Relaxed structures from a DFT study of interstitial H in amorphous In-Ga-Zn oxide (In:Ga:Zn = 1:2:1)

They can include metastable forms and reference structures, such as a clean host or a free molecule. Learned potentials proposed many of the starting structures, and made any amorphous part.

A periodic cell (Ga36HIn18O99Zn18, charge +1), relaxed in HSE06:
172
Lattice="13.0226 0 0 0 13.0226 0 0 0 13.0226" pbc="T T T"
O 0.883 12.162 0.234
O 10.946 12.949 0.157
Zn 7.11 1.52 0.289
O 6.429 9.198 0.432
O 2.241 6.54 0.465
Ga 5.994 7.411 0.572
Zn 9.026 6.839 0.799
O 10.896 2.914 0.939
O 4.077 11.162 0.857
O 7.328 3.569 0.993
Ga 10.8 9.114 0.954
O 6.045 12.995 1.038
Zn 2.203 11.04 1.164
O 1.539 9.269 1.298
O 8.663 1.244 1.547
O 11.912 7.638 1.456
In 12.312 12.175 1.571
O 4.542 2.437 1.719
O 9.944 5.371 1.713
O 9.226 8.547 1.74
In 5.962 10.833 1.816
O 11.675 10.329 1.96
In 9.131 3.221 2.137
In 5.516 4.429 2.091
In 1.707 5.587 2.175
O 5.59 6.616 2.186
O 8.059 11.339 2.3
Zn 12.452 2.932 2.35
Ga 11.539 6.09 2.358
O 12.859 4.823 2.502
Zn 0.172 8.701 2.499
O 1.388 2.264 2.634
Zn 5.131 0.69 2.666
Ga 8.313 0.058 2.849
O 3.311 4.566 2.826
O 12.244 0.84 2.943
Ga 3.135 2.743 2.957
Ga 8.466 9.643 3.013
O 1.003 11.895 3.022
O 6.695 9.194 3.196
Ga 1.08 0.697 3.54
O 1.177 7.047 3.476
O 10.755 3.059 3.639
Ga 5.566 7.823 3.639
O 5.262 11.799 3.617
O 6.902 0.871 3.808
O 4.026 8.814 3.793
O 3.578 1.186 3.853
O 8.164 3.95 3.873
O 9.697 0.062 4.122
O 5.357 3.746 4.057
O 11.224 6.423 4.222
Ga 11.011 1.346 4.276
O 12.703 9.157 4.309
Zn 3.906 10.698 4.42
O 9.584 9.744 4.456
Ga 0.339 10.842 4.471
In 9.799 4.866 4.737
In 2.311 8.204 4.773
Zn 10.979 8.444 4.781
In 6.897 2.729 5.046
Zn 0.125 5.985 4.955
O 5.834 6.675 5.033
O 2.026 10.31 5.056
Ga 6.204 12.56 5.054
O 1.299 0.716 5.35
Ga 4.916 5.086 5.251
O 0.664 4.178 5.534
In 9.778 11.527 5.479
O 12.193 11.688 5.604
O 7.605 11.66 5.796
In 3.372 0.788 5.91
O 11.7 1.363 5.963
O 3.316 5.52 5.972
O 8.914 6.281 6.059
O 1.118 7.217 6.149
O 4.036 11.858 6.079
O 5.72 0.984 6.18
Zn 12.245 3.221 6.366
O 10.408 3.83 6.357
Ga 2.207 4.107 6.466
Zn 7.073 6.14 6.528
Ga 12.972 0.104 6.551
O 8.1 2.11 6.622
O 6.051 4.356 6.576
O 3.317 2.684 6.743
O 3.519 8.627 6.665
O 10.796 8.545 6.892
In 2.59 10.668 7.112
H 12.953 10.451 7.233
O 11.838 6.16 7.286
Ga 10.142 6.768 7.303
Zn 12.764 8.001 7.315
O 10.204 11.509 7.526
Ga 6.984 1.018 7.627
Ga 9.491 2.907 7.572
O 0.535 9.801 7.614
Zn 7.167 10.955 7.563
O 1.475 12.473 7.601
In 2.545 6.9 7.662
Zn 4.905 3.268 7.778
Ga 5.009 8.505 7.772
O 6.494 7.418 7.897
O 8.346 9.521 8.135
Ga 10.143 9.769 8.148
O 5.438 10.245 8.13
O 1.961 4.908 8.19
O 12.372 3.359 8.28
O 12.258 0.268 8.5
O 7.409 12.578 8.584
O 9.563 1.466 8.74
O 6.103 2.067 8.82
Ga 10.42 12.899 8.772
In 12.906 5.29 8.866
O 0.869 7.374 8.934
O 9.21 4.023 9.023
O 9.195 6.83 8.955
O 4.008 7.55 8.991
Ga 7.778 8.04 9.009
O 2.802 10.477 9.179
Ga 0.774 12.357 9.287
O 4.114 3.49 9.637
Ga 4.531 10.694 9.718
In 12.694 2.15 9.829
O 10.813 9.274 9.778
Ga 2.603 4.426 9.921
In 1.189 9.131 9.99
Ga 9.739 5.416 10.08
O 11.5 5.916 10.264
O 0.304 10.956 10.33
Ga 5.582 2.732 10.435
O 0.906 3.879 10.43
O 10.293 12.117 10.396
Zn 6.935 12.698 10.418
O 1.068 0.715 10.483
In 8.938 2.595 10.563
O 5.003 12.215 10.605
O 5.272 9.286 10.69
O 3.037 5.937 10.825
Ga 4.015 7.759 10.812
O 7.962 8.525 10.809
O 7.03 3.722 10.911
Zn 11.584 10.795 10.937
O 10.996 2.217 11.069
Ga 9.753 8.759 11.185
O 2.643 8.81 11.459
O 8.098 0.947 11.593
O 9.26 4.614 11.694
Ga 6.741 9.649 11.709
O 7.485 11.303 11.74
Ga 12.045 6.773 11.843
O 0.117 8.205 11.78
O 5.337 1.809 12.008
In 9.272 12.216 12.209
Ga 1.305 0.645 12.338
O 10.313 7.415 12.292
Zn 0.728 3.904 12.393
O 4.726 7.079 12.358
O 10.303 10.118 12.395
Ga 7.082 4.63 12.484
Ga 3.568 5.561 12.552
In 4.593 12.699 12.565
O 3.013 0.993 12.804
Ga 11.381 1.645 12.759
O 0.173 2.016 12.814
O 2.628 3.897 12.805
O 12.464 5.282 12.803
Zn 10.702 4.552 12.943
Ga 1.653 8.189 12.882
Ga 3.951 2.636 12.995
O 5.114 4.514 12.997
O 7.394 6.37 12.984

A periodic cell (Ga36HIn18O99Zn18, charge +1), relaxed in r2SCAN:
172
Lattice="13.0226 0 0 0 13.0226 0 0 0 13.0226" pbc="T T T"
O 11.045 12.926 0.128
Zn 7.048 1.571 0.292
O 0.904 12.128 0.254
O 2.145 6.581 0.448
O 6.456 9.174 0.413
Ga 5.961 7.396 0.494
Zn 9.011 6.877 0.686
O 4.071 11.108 0.735
O 10.887 2.881 0.884
O 7.297 3.595 0.944
Ga 10.907 9.165 1.034
O 6.008 13.013 1.054
Zn 2.226 11.024 1.177
O 1.452 9.301 1.442
O 8.62 1.219 1.516
O 9.9 5.385 1.627
O 11.955 7.672 1.569
In 12.361 12.181 1.635
O 4.528 2.446 1.702
O 9.278 8.543 1.701
In 5.929 10.833 1.778
In 5.504 4.439 2.046
In 9.114 3.221 2.088
O 5.631 6.62 2.133
In 1.615 5.573 2.179
O 11.654 10.374 2.156
O 8.062 11.352 2.174
Zn 12.433 2.906 2.326
O 12.766 4.806 2.429
Ga 11.467 6.087 2.354
Zn 5.039 0.661 2.657
O 1.366 2.314 2.654
O 3.306 4.609 2.714
Ga 8.222 0.053 2.844
Zn 0.244 8.588 2.767
Ga 3.127 2.79 2.949
Ga 8.469 9.673 2.919
O 12.266 0.856 2.958
O 6.706 9.229 3.148
O 1.063 11.902 3.099
Ga 1.124 0.737 3.602
O 10.706 3.052 3.597
O 1.159 6.997 3.585
Ga 5.657 7.814 3.598
O 5.122 11.73 3.559
O 6.779 0.793 3.797
O 3.471 1.17 3.827
O 8.096 3.941 3.824
O 4.061 8.711 3.797
O 5.303 3.701 4.013
O 9.644 0.057 4.069
Ga 10.969 1.334 4.244
O 11.125 6.427 4.208
Zn 3.756 10.61 4.346
O 9.492 9.746 4.435
Ga 0.352 10.816 4.51
O 12.585 9.11 4.574
Zn 10.768 8.371 4.677
In 9.716 4.844 4.754
In 2.631 7.733 4.905
In 6.848 2.655 4.985
O 5.961 6.665 4.986
O 1.989 10.131 5.115
Ga 5.992 12.459 5.1
Ga 4.978 5.1 5.178
Zn 12.942 5.999 5.211
O 1.238 0.767 5.433
O 0.648 4.198 5.486
In 9.781 11.538 5.453
O 12.125 11.686 5.543
O 3.301 5.644 5.588
O 7.527 11.67 5.749
In 3.32 0.838 5.928
O 11.616 1.318 5.942
O 4.064 11.861 6.006
O 8.935 6.335 6.095
O 5.649 1.003 6.183
Zn 12.271 3.14 6.277
O 10.418 3.787 6.321
Ga 2.244 4.292 6.345
O 1.125 7.192 6.252
O 8.095 2.07 6.542
O 6.055 4.398 6.548
Ga 12.872 0.041 6.624
O 3.337 2.824 6.645
Zn 7.095 6.157 6.579
Zn 12.865 8.624 6.612
O 3.607 8.544 6.749
O 10.88 8.602 6.877
O 11.884 6.101 7.12
In 2.623 10.59 7.125
Ga 10.243 6.809 7.294
Ga 9.47 2.88 7.527
Zn 7.232 10.91 7.499
O 10.145 11.534 7.524
O 1.375 12.32 7.543
Ga 6.998 0.986 7.586
Zn 4.949 3.264 7.716
Ga 5.011 8.466 7.931
In 2.23 7.28 8.022
O 6.462 7.346 8.046
O 1.071 9.268 8.005
O 8.41 9.472 8.043
O 2.05 5.041 8.082
O 12.414 3.274 8.182
Ga 10.207 9.799 8.156
O 5.5 10.228 8.162
O 12.176 0.283 8.466
O 7.358 12.525 8.552
O 9.431 1.446 8.718
O 6.166 2.092 8.772
In 12.861 5.206 8.754
Ga 10.383 12.918 8.786
O 9.261 6.875 8.944
O 9.182 4.034 8.957
Ga 7.836 8.055 9.008
O 2.929 11.074 9.224
O 3.884 7.819 9.252
Ga 1.313 12.127 9.379
O 4.147 3.466 9.57
O 0.879 6.937 9.627
Ga 4.7 11.05 9.626
In 12.738 1.973 9.699
Ga 2.564 4.257 9.727
O 10.938 9.341 9.792
Ga 9.686 5.41 10.052
In 0.689 8.993 10.1
O 11.461 5.812 10.178
O 0.93 3.695 10.323
O 1.22 0.621 10.44
Ga 5.6 2.695 10.399
O 0.293 10.983 10.384
O 10.127 12.144 10.427
Zn 7.114 12.803 10.413
In 8.954 2.616 10.535
H 2.014 6.341 10.544
O 5.152 12.548 10.534
O 7.01 3.758 10.841
O 2.835 5.786 10.769
O 8.022 8.678 10.774
O 5.218 9.704 10.855
O 11.036 2.157 10.98
Ga 3.985 8.325 11.008
Zn 11.572 11.056 10.986
Ga 9.851 8.818 11.203
O 2.354 8.923 11.507
O 8.114 1.021 11.639
O 9.25 4.574 11.672
Ga 12.006 6.682 11.728
Ga 6.829 9.747 11.745
O 7.47 11.426 11.851
O 5.338 1.891 12.035
O 12.895 8.254 11.974
O 10.258 7.316 12.162
Ga 1.33 0.592 12.311
Zn 0.733 3.845 12.284
O 4.593 7.199 12.307
Ga 7.054 4.648 12.418
In 9.248 12.291 12.383
Ga 3.491 5.624 12.536
O 10.383 10.133 12.457
In 4.629 12.722 12.521
Ga 11.42 1.64 12.686
O 12.484 5.231 12.712
O 3.02 0.987 12.82
O 0.21 1.979 12.771
O 2.6 3.932 12.809
O 7.37 6.413 12.846
Zn 10.709 4.535 12.912
O 5.081 4.635 12.944
Ga 3.903 2.656 12.986
Ga 1.471 8.248 12.997

A periodic cell (Ga36HIn18O99Zn18, charge +1), relaxed in HSE06:
172
Lattice="13.0226 0 0 0 13.0226 0 0 0 13.0226" pbc="T T T"
O 11.018 12.938 0.138
Zn 7.063 1.578 0.284
O 0.902 12.143 0.274
O 6.423 9.188 0.412
O 2.164 6.575 0.463
Ga 5.954 7.403 0.498
Zn 9.016 6.873 0.689
O 4.073 11.145 0.792
O 10.889 2.887 0.885
O 7.293 3.609 0.956
Ga 10.889 9.168 1.03
O 6.015 13.021 1.052
Zn 2.215 11.02 1.196
O 1.448 9.29 1.429
O 8.633 1.257 1.515
O 9.915 5.385 1.621
O 11.933 7.675 1.571
In 12.345 12.172 1.62
O 4.513 2.449 1.684
O 9.259 8.558 1.687
In 5.923 10.842 1.81
In 5.474 4.444 2.032
In 9.123 3.244 2.089
O 5.597 6.632 2.131
O 11.637 10.379 2.137
In 1.643 5.592 2.201
O 8.041 11.361 2.21
Zn 12.438 2.917 2.327
Ga 11.48 6.078 2.347
O 12.798 4.819 2.401
Zn 5.073 0.685 2.659
O 1.354 2.266 2.682
O 3.291 4.571 2.719
Ga 8.271 0.068 2.817
Zn 0.234 8.581 2.755
O 12.245 0.833 2.943
Ga 3.107 2.756 2.931
Ga 8.462 9.675 2.921
O 6.702 9.226 3.137
O 1.033 11.885 3.107
Ga 1.055 0.705 3.623
O 10.729 3.056 3.589
O 1.18 7.011 3.586
Ga 5.646 7.822 3.597
O 5.174 11.751 3.619
O 6.845 0.841 3.778
O 3.546 1.2 3.839
O 8.15 3.945 3.84
O 4.072 8.736 3.838
O 5.36 3.746 3.995
O 9.658 0.057 4.072
Ga 10.969 1.341 4.235
O 11.134 6.408 4.199
O 9.497 9.741 4.423
Zn 3.803 10.625 4.449
Ga 0.347 10.798 4.517
O 12.575 9.1 4.568
Zn 10.766 8.36 4.677
In 9.744 4.847 4.773
In 2.613 7.78 4.915
In 6.872 2.702 4.981
O 5.965 6.677 4.98
Ga 6.151 12.52 5.032
O 1.968 10.094 5.124
Ga 4.981 5.118 5.17
Zn 12.959 5.993 5.213
O 1.261 0.713 5.436
In 9.815 11.525 5.436
O 0.654 4.194 5.498
O 12.117 11.679 5.535
O 3.3 5.639 5.572
O 7.592 11.661 5.747
In 3.348 0.823 5.9
O 11.657 1.321 5.908
O 8.945 6.325 6.1
O 3.943 11.843 6.077
O 5.671 0.951 6.157
Zn 12.27 3.14 6.301
O 10.405 3.757 6.322
Ga 2.258 4.285 6.337
O 1.128 7.19 6.253
O 6.047 4.407 6.539
Ga 12.863 0.029 6.626
O 8.057 2.097 6.559
O 3.338 2.805 6.637
Zn 7.093 6.179 6.57
Zn 12.857 8.605 6.628
O 3.595 8.539 6.763
O 10.87 8.602 6.884
O 11.874 6.103 7.119
In 2.563 10.593 7.143
Ga 10.238 6.817 7.303
Ga 9.439 2.891 7.538
Zn 7.224 10.923 7.502
O 10.144 11.533 7.512
Ga 6.971 0.995 7.591
O 1.292 12.268 7.581
Zn 4.932 3.288 7.717
Ga 5.003 8.476 7.934
In 2.243 7.267 8.009
O 6.457 7.361 8.042
O 1.072 9.242 8.02
O 8.395 9.475 8.048
O 2.058 5.038 8.072
Ga 10.185 9.804 8.15
O 12.423 3.298 8.199
O 5.499 10.23 8.178
O 12.141 0.331 8.446
O 7.347 12.54 8.549
O 9.413 1.456 8.721
In 12.864 5.221 8.742
O 6.115 2.081 8.768
Ga 10.369 12.931 8.762
O 9.247 6.873 8.943
O 9.171 4.036 8.967
Ga 7.828 8.057 9.01
O 3.885 7.81 9.25
O 2.915 11.078 9.239
Ga 1.299 12.111 9.406
O 4.158 3.512 9.576
O 0.898 6.928 9.607
Ga 4.681 11.041 9.633
In 12.723 1.979 9.695
Ga 2.559 4.264 9.721
O 10.89 9.334 9.784
Ga 9.69 5.412 10.047
In 0.747 8.976 10.108
O 11.461 5.83 10.154
O 0.945 3.672 10.316
Ga 5.598 2.719 10.396
O 0.297 10.944 10.393
O 10.155 12.144 10.398
Zn 7.092 12.801 10.414
O 1.172 0.606 10.452
In 8.966 2.624 10.544
H 2.013 6.34 10.533
O 5.144 12.515 10.572
O 2.823 5.786 10.771
O 8.003 8.665 10.78
O 7.017 3.755 10.858
O 5.217 9.694 10.854
Zn 11.561 10.995 10.943
O 11.036 2.153 10.989
Ga 4.002 8.306 11.002
Ga 9.827 8.804 11.202
O 2.377 8.904 11.516
O 8.123 1.022 11.624
O 9.263 4.574 11.658
Ga 12.002 6.681 11.712
Ga 6.822 9.752 11.749
O 7.506 11.411 11.828
O 5.333 1.899 12.021
O 12.924 8.227 11.953
O 10.259 7.31 12.154
Ga 1.318 0.595 12.316
Zn 0.74 3.842 12.27
O 4.602 7.186 12.299
In 9.274 12.295 12.31
Ga 7.038 4.653 12.431
O 10.382 10.116 12.442
Ga 3.492 5.619 12.53
In 4.625 12.724 12.544
Ga 11.418 1.643 12.695
O 12.483 5.228 12.681
O 3.018 0.982 12.788
O 0.206 1.98 12.781
O 2.613 3.927 12.788
Zn 10.715 4.533 12.905
O 5.083 4.644 12.949
O 7.363 6.412 12.868
Ga 3.898 2.644 12.97
Ga 1.481 8.231 12.996

A periodic cell (Ga36HIn18O99Zn18, charge +1), relaxed in r2SCAN:
172
Lattice="13.0226 0 0 0 13.0226 0 0 0 13.0226" pbc="T T T"
O 11.043 12.915 0.111
O 0.865 12.065 0.157
Zn 7.057 1.551 0.297
O 2.091 6.522 0.438
O 6.528 9.175 0.463
Ga 6.016 7.4 0.585
Zn 9.025 6.857 0.706
O 4.062 11.105 0.789
O 10.895 2.869 0.868
O 7.333 3.553 0.946
Ga 10.897 9.141 1.069
O 6.035 12.989 1.055
Zn 2.211 11.005 1.19
O 1.435 9.282 1.396
O 8.642 1.181 1.516
O 9.908 5.361 1.636
O 11.96 7.657 1.555
In 12.354 12.171 1.614
O 4.576 2.427 1.734
O 9.284 8.513 1.752
In 5.946 10.81 1.792
In 9.133 3.189 2.091
In 5.564 4.415 2.09
In 1.617 5.536 2.185
O 5.751 6.579 2.215
O 11.653 10.372 2.159
O 8.074 11.334 2.202
Zn 12.438 2.889 2.313
Ga 11.476 6.072 2.35
O 12.764 4.783 2.436
O 1.389 2.315 2.614
Zn 5.053 0.636 2.666
O 3.326 4.599 2.714
Zn 0.252 8.575 2.743
Ga 8.236 0.036 2.86
O 12.285 0.845 2.939
Ga 3.153 2.781 2.955
Ga 8.474 9.661 2.957
O 1.075 11.894 3.04
O 6.717 9.22 3.203
Ga 1.171 0.731 3.554
O 10.714 3.03 3.592
O 1.149 6.985 3.557
O 5.145 11.723 3.557
Ga 5.679 7.796 3.652
O 4.067 8.69 3.743
O 6.794 0.781 3.812
O 3.45 1.136 3.818
O 8.089 3.911 3.825
O 9.663 0.04 4.088
O 5.291 3.695 4.053
Ga 10.994 1.317 4.242
O 11.114 6.42 4.2
Zn 3.78 10.585 4.313
O 12.586 9.122 4.546
O 9.508 9.75 4.467
Ga 0.366 10.821 4.484
Zn 10.78 8.363 4.667
In 9.708 4.831 4.752
In 2.611 7.744 4.851
In 6.835 2.64 5.009
O 5.929 6.67 5.067
O 2.006 10.149 5.075
Ga 5.995 12.44 5.112
Ga 4.952 5.094 5.221
Zn 12.919 5.991 5.231
O 1.24 0.763 5.382
O 0.642 4.194 5.498
In 9.767 11.541 5.495
O 3.267 5.646 5.601
O 12.192 11.67 5.593
O 7.525 11.654 5.78
In 3.304 0.798 5.94
O 11.633 1.307 5.943
O 4.095 11.829 5.985
O 8.92 6.303 6.103
O 5.631 0.983 6.186
O 1.085 7.248 6.203
Zn 12.257 3.143 6.285
O 10.395 3.736 6.303
Ga 2.238 4.259 6.359
Ga 12.929 0.07 6.606
O 8.062 2.055 6.578
O 3.331 2.794 6.615
O 6.021 4.377 6.589
Zn 7.091 6.106 6.62
Zn 12.852 8.682 6.604
O 3.614 8.559 6.657
O 10.869 8.586 6.899
O 11.851 6.028 7.085
In 2.671 10.577 7.098
Ga 10.24 6.787 7.29
Ga 9.456 2.855 7.531
Zn 7.174 10.913 7.536
O 1.567 12.464 7.519
Ga 6.949 0.975 7.607
O 10.185 11.522 7.558
Zn 4.883 3.252 7.754
In 2.243 7.203 7.916
Ga 5.011 8.449 7.854
O 1.031 9.412 7.957
O 2.1 5.04 8.082
O 6.44 7.316 8.066
O 8.361 9.466 8.061
O 12.453 3.265 8.188
Ga 10.156 9.776 8.167
O 5.44 10.216 8.163
O 12.271 0.279 8.461
O 7.353 12.527 8.57
O 9.48 1.429 8.722
O 6.099 2.054 8.799
In 12.874 5.207 8.751
Ga 10.465 12.927 8.803
O 9.254 6.862 8.941
O 9.162 4.015 8.956
Ga 7.813 8.029 9.025
O 3.8 7.896 9.125
H 12.761 10.875 9.137
O 2.893 10.996 9.29
Ga 1.536 12.276 9.339
O 0.792 6.984 9.402
O 4.082 3.453 9.589
In 12.81 2.023 9.731
Ga 2.639 4.518 9.838
O 10.886 9.38 9.816
Ga 4.655 10.812 9.751
Ga 9.686 5.389 10.045
O 0.158 11.005 10.008
In 0.913 8.923 10.053
O 11.456 5.798 10.179
O 0.986 3.819 10.334
Ga 5.554 2.726 10.41
Zn 7.037 12.753 10.423
O 1.275 0.629 10.489
In 8.95 2.59 10.531
O 10.241 12.187 10.463
O 5.108 12.35 10.606
O 3.204 5.951 10.82
O 8.019 8.611 10.796
O 5.229 9.398 10.825
O 7.002 3.734 10.859
O 11.059 2.169 10.961
Ga 3.932 7.894 10.954
Zn 11.547 10.969 11.109
Ga 9.829 8.783 11.217
O 2.447 8.881 11.494
O 8.09 0.99 11.624
O 9.245 4.555 11.668
Ga 12.031 6.7 11.701
Ga 6.791 9.674 11.747
O 7.5 11.344 11.793
O 12.951 8.277 11.883
O 5.314 1.843 12.018
O 10.287 7.312 12.19
Zn 0.748 3.899 12.287
Ga 1.353 0.612 12.376
Ga 7.073 4.628 12.436
In 9.227 12.297 12.362
O 10.387 10.099 12.486
Ga 3.533 5.591 12.596
O 4.563 7.233 12.552
In 4.612 12.708 12.566
Ga 11.422 1.632 12.665
O 0.213 1.996 12.737
O 12.474 5.256 12.719
O 2.615 3.91 12.82
O 3.022 0.978 12.937
Zn 10.712 4.536 12.903
O 7.383 6.395 12.869
Ga 3.94 2.658 13.018
O 5.115 4.571 13
Ga 1.515 8.206 12.966

A periodic cell (Ga36HIn18O99Zn18, charge +1), relaxed in HSE06:
172
Lattice="13.0226 0 0 0 13.0226 0 0 0 13.0226" pbc="T T T"
O 0.904 12.14 0.237
O 10.976 12.932 0.158
Zn 7.122 1.535 0.307
O 6.442 9.191 0.434
O 2.227 6.535 0.453
Ga 5.987 7.409 0.574
Zn 9.018 6.839 0.794
O 4.108 11.139 0.8
O 10.902 2.875 0.932
O 7.322 3.574 1.007
Ga 10.793 9.118 0.954
Zn 2.241 11.007 1.085
O 6.061 13.008 1.061
O 1.541 9.262 1.295
O 11.898 7.633 1.457
O 8.65 1.237 1.582
In 12.336 12.17 1.588
O 4.534 2.45 1.736
O 9.937 5.364 1.709
O 9.221 8.546 1.744
In 5.975 10.833 1.806
O 11.692 10.316 1.96
In 9.127 3.212 2.148
In 5.502 4.437 2.107
In 1.678 5.59 2.165
O 5.586 6.622 2.192
O 8.058 11.331 2.304
Zn 12.429 2.932 2.366
Ga 11.516 6.098 2.379
O 12.834 4.828 2.524
Zn 0.147 8.732 2.497
Zn 5.116 0.697 2.679
O 1.357 2.266 2.657
O 3.284 4.571 2.816
Ga 8.26 0.053 2.88
O 12.219 0.841 2.95
Ga 3.107 2.748 2.957
Ga 8.456 9.635 3.026
O 0.978 11.909 3.066
O 6.682 9.19 3.204
O 1.152 7.05 3.472
Ga 1.039 0.709 3.585
O 10.735 3.06 3.643
Ga 5.546 7.827 3.647
O 5.224 11.792 3.573
O 6.845 0.849 3.836
O 3.988 8.8 3.785
O 3.552 1.196 3.86
O 8.143 3.943 3.88
O 9.656 0.066 4.137
O 5.335 3.763 4.073
O 11.2 6.428 4.238
Ga 10.98 1.338 4.279
O 12.72 9.164 4.331
Zn 3.856 10.7 4.336
O 9.576 9.742 4.47
Ga 0.319 10.866 4.52
In 9.772 4.86 4.754
In 2.265 8.22 4.772
Zn 10.985 8.457 4.797
Zn 0.115 5.97 4.943
In 6.867 2.711 5.046
O 5.813 6.696 5.058
O 2.024 10.334 5.083
Ga 6.084 12.527 5.103
Ga 4.905 5.098 5.272
O 1.262 0.729 5.397
O 0.658 4.176 5.532
In 9.743 11.536 5.489
O 12.149 11.7 5.621
O 7.542 11.647 5.785
In 3.337 0.807 5.91
O 11.668 1.358 5.957
O 3.299 5.534 5.98
O 4.114 11.888 6.008
O 8.888 6.281 6.08
O 5.695 1.02 6.204
O 1.101 7.216 6.153
Zn 12.239 3.198 6.354
O 10.406 3.836 6.372
Ga 2.197 4.105 6.472
Ga 12.922 0.088 6.627
O 8.096 2.111 6.608
O 6.035 4.369 6.595
Zn 7.051 6.14 6.555
O 3.511 8.653 6.672
O 3.31 2.69 6.755
O 10.806 8.53 6.912
In 2.698 10.674 7.099
O 11.816 6.122 7.303
Ga 10.13 6.745 7.317
Zn 12.739 7.949 7.327
O 10.156 11.508 7.534
Ga 6.992 1.02 7.628
Ga 9.484 2.894 7.57
H 0.104 10.423 7.622
Zn 7.152 10.944 7.556
O 1.473 12.404 7.573
In 2.519 6.885 7.667
Zn 4.91 3.251 7.787
Ga 4.995 8.513 7.789
O 0.689 9.671 7.761
O 6.448 7.399 7.955
O 8.322 9.492 8.109
Ga 10.119 9.768 8.141
O 5.379 10.272 8.126
O 1.972 4.89 8.194
O 12.41 3.292 8.265
O 12.246 0.279 8.475
O 7.365 12.56 8.576
O 9.503 1.445 8.734
O 6.134 2.078 8.832
Ga 10.443 12.915 8.764
In 12.888 5.209 8.876
O 9.225 4.015 9.025
O 9.186 6.824 8.974
O 0.82 7.252 8.953
O 3.909 7.667 9.008
Ga 7.772 8.028 9.024
O 2.817 10.878 9.242
Ga 1.292 12.144 9.39
O 4.125 3.478 9.645
Ga 4.579 10.801 9.741
In 12.76 1.996 9.759
O 10.824 9.29 9.768
Ga 2.608 4.404 9.924
In 1.008 8.996 10.021
Ga 9.733 5.403 10.094
O 11.496 5.887 10.271
O 0.326 10.9 10.328
Ga 5.602 2.737 10.443
O 0.927 3.798 10.407
O 10.252 12.128 10.391
Zn 7.006 12.734 10.429
O 1.217 0.62 10.469
In 8.976 2.585 10.567
O 5.072 12.305 10.62
O 5.238 9.353 10.711
O 3.055 5.933 10.807
Ga 3.985 7.805 10.828
O 7.964 8.555 10.807
O 7.045 3.734 10.917
Zn 11.589 10.875 10.891
O 11.048 2.158 11.024
Ga 9.768 8.774 11.182
O 2.563 8.821 11.413
O 8.126 0.958 11.623
O 9.28 4.583 11.705
Ga 6.741 9.666 11.718
O 0.071 8.16 11.816
O 7.492 11.315 11.766
Ga 12.009 6.721 11.865
O 5.353 1.839 12.032
In 9.285 12.21 12.242
Ga 1.349 0.618 12.34
O 10.288 7.401 12.277
Zn 0.728 3.861 12.357
O 4.693 7.122 12.369
O 10.32 10.12 12.391
Ga 7.073 4.625 12.495
Ga 3.563 5.567 12.541
In 4.637 12.73 12.578
Ga 11.406 1.626 12.73
O 0.199 1.975 12.779
O 2.631 3.897 12.786
O 12.475 5.241 12.811
O 3.037 0.991 12.85
Ga 1.633 8.178 12.883
Ga 3.955 2.649 13.007
O 5.111 4.542 13.011
Zn 10.707 4.523 12.966
O 7.384 6.372 12.974
